Relaxed crystal structures

In2Te (P-3m1), relaxed in r2SCAN+rVV10:
{"group": "P-3m1", "cell": {"a": 4.202, "c": 11.848}, "sites": [["In", "2c", 0, 0, 0.2499], ["In", "2d", "1/3", "2/3", 0.0808], ["Te", "2d", "1/3", "2/3", 0.6188]]}
